Relaxed surfaces of AgPt2Se4 (P2/m)

Miller indices refer to the conventional cell with roughly a = 6.6 Å, b = 7.6 Å, c = 7.1 Å, beta = 116.0°. A slab's termination, or an adsorbate's site, needn't be the most stable one. Unless it was free, the lattice is the bulk crystal's, which may come from another functional.

A (010) slab (4 Ag, 8 Pt and 16 Se atoms), relaxed in r2SCAN with the first 12 atoms held:
28
Lattice="6.5685 0 0 -3.315 6.353 0 0 0 27.485" pbc="T T F"
Pt 0 0 10.951
Se 4.396 1.309 10.951
Pt 1.627 3.177 10.951
Se -1.142 5.044 10.951
Se 1.225 1.434 12.615
Se 2.029 4.919 12.615
Pt 3.284 0 12.784
Se 4.233 1.361 14.701
Ag 0.141 2.646 14.701
Ag 3.112 3.707 14.701
Se -0.98 4.992 14.701
Pt 3.284 0 16.619
Se 4.136 1.231 7.094
Se -0.882 5.122 7.094
Ag -0.256 2.718 7.617
Ag 3.509 3.635 7.617
Pt 3.284 0 9.132
Se 1.223 1.422 9.288
Se 2.031 4.931 9.288
Se 1.243 1.458 16.783
Se 2.01 4.895 16.783
Pt 0 0 18.407
Se 4.488 1.394 18.373
Se -1.234 4.959 18.373
Pt 1.627 3.177 18.477
Pt 3.284 0 19.96
Se 1.265 1.387 20.111
Se 1.989 4.967 20.111

A (001) slab (8 Ag, 16 Pt and 32 Se atoms), relaxed in r2SCAN:
56
Lattice="6.5685 0 0 0 15.0027 0 0 0 27.1061" pbc="T T F"
Pt 4.9 3.751 7.493
Se 5.173 9.621 8.833
Se 5.173 12.883 8.833
Se 2.582 0.094 8.932
Se 2.582 7.407 8.932
Se 5.435 2.058 9.009
Se 5.435 5.444 9.009
Se 2.096 11.252 9.026
Se 2.284 3.751 9.106
Ag 0.154 7.74 9.186
Ag 0.154 14.764 9.186
Pt 6.439 11.252 10.267
Pt 3.393 1.924 10.433
Pt 0.098 3.751 10.427
Pt 3.393 5.577 10.433
Pt 3.23 9.407 10.356
Pt 3.23 13.097 10.356
Se 4.321 11.252 11.631
Se 1.13 9.601 11.746
Se 1.13 12.903 11.746
Se 4.498 3.751 11.781
Se 4.224 7.552 11.774
Se 4.224 14.952 11.774
Se 1.321 2.092 11.857
Se 1.321 5.41 11.857
Ag 0.153 0.005 12.972
Ag 0.153 7.496 12.972
Pt 1.522 11.252 13.499
Pt 1.732 3.751 13.607
Ag 3.101 7.506 14.134
Ag 3.101 14.998 14.134
Se 1.932 9.593 15.25
Se 1.932 12.911 15.25
Se 5.598 0.05 15.332
Se 5.598 7.451 15.332
Se 5.324 11.252 15.325
Se 2.123 2.1 15.36
Se 2.123 5.402 15.36
Se 5.501 3.751 15.475
Pt 0.023 1.906 16.75
Pt 0.023 5.596 16.75
Pt 6.429 9.426 16.673
Pt 3.156 11.252 16.679
Pt 6.429 13.078 16.673
Pt 3.383 3.751 16.84
Ag 3.1 0.239 17.921
Ag 3.1 7.263 17.921
Se 0.97 11.252 18
Se 1.158 3.751 18.08
Se 4.387 9.559 18.097
Se 4.387 12.945 18.097
Se 0.672 7.595 18.174
Se 0.672 14.909 18.174
Se 4.649 2.12 18.273
Se 4.649 5.382 18.273
Pt 4.922 11.252 19.613

A (10-1) slab (4 Ag, 8 Pt and 16 Se atoms), relaxed in r2SCAN with the first 13 atoms held:
28
Lattice="7.1377 0 0 0 7.5014 0 0 0 24.6423" pbc="T T F"
Se 6.963 3.751 10.811
Se 6.991 0 10.979
Pt 1.497 1.918 11.203
Pt 1.497 5.584 11.203
Se 3.141 0 11.428
Se 3.169 3.751 11.596
Ag 5.414 0 13.046
Se 1.16 2.086 13.69
Se 1.16 5.415 13.69
Pt 2.994 3.751 14.127
Pt 6.563 3.751 14.127
Se 4.828 2.086 14.563
Se 4.828 5.415 14.563
Ag 2.872 0 7.711
Se 5.131 2.149 7.703
Se 5.131 5.353 7.703
Pt 3.375 3.751 8.247
Pt 6.896 3.751 8.367
Se 1.657 2.102 8.679
Se 1.657 5.399 8.679
Ag 5.042 0 9.302
Ag 0.824 0 15.42
Se 2.849 3.751 16.699
Pt 4.534 1.889 16.944
Pt 4.534 5.612 16.944
Se 2.944 0 17.08
Se 6.129 0 17.299
Se 6.087 3.751 17.349

A (11-1) slab (6 Ag, 12 Pt and 24 Se atoms), relaxed in r2SCAN:
42
Lattice="7.1377 0 0 -2.9941 9.5106 0 0 0 27.6149" pbc="T T F"
Se -0.066 4.387 7.246
Se 5.2 1.98 7.647
Ag 2.13 9.05 8.196
Se 1.714 1.273 8.438
Pt -1.224 6.073 8.392
Pt 3.453 2.865 9.085
Se 4.144 7.667 9.118
Pt -0.101 2.82 9.209
Se 0.235 7.718 9.371
Se 5.174 4.342 9.901
Pt -1.479 9.232 10.396
Se 1.755 3.927 10.504
Ag 2.346 6.512 10.656
Se -0.202 1.329 11.235
Se 3.169 0.943 11.821
Ag 4.729 5.241 12.343
Se -1.821 7.811 12.465
Pt 1.478 2.598 12.629
Se 1.833 7.301 13.119
Se -0.143 4.255 13.644
Pt 0 8.875 13.807
Pt 3.569 8.875 13.807
Se 3.137 3.985 13.971
Se 1.161 0.939 14.496
Pt 1.516 5.641 14.986
Se 4.815 0.429 15.15
Ag 5.403 2.998 15.272
Se -0.175 7.296 15.794
Se 3.196 6.91 16.38
Ag 0.648 1.727 16.959
Se 1.239 4.313 17.111
Pt 1.479 8.517 17.219
Se 4.958 3.898 17.714
Se 2.759 0.522 18.244
Pt 3.095 5.42 18.406
Se 5.988 0.572 18.497
Pt -0.459 5.375 18.53
Pt 4.218 2.166 19.223
Se 1.28 6.967 19.177
Ag -2.13 8.7 19.419
Se 4.932 6.259 19.968
Se 3.06 3.852 20.368
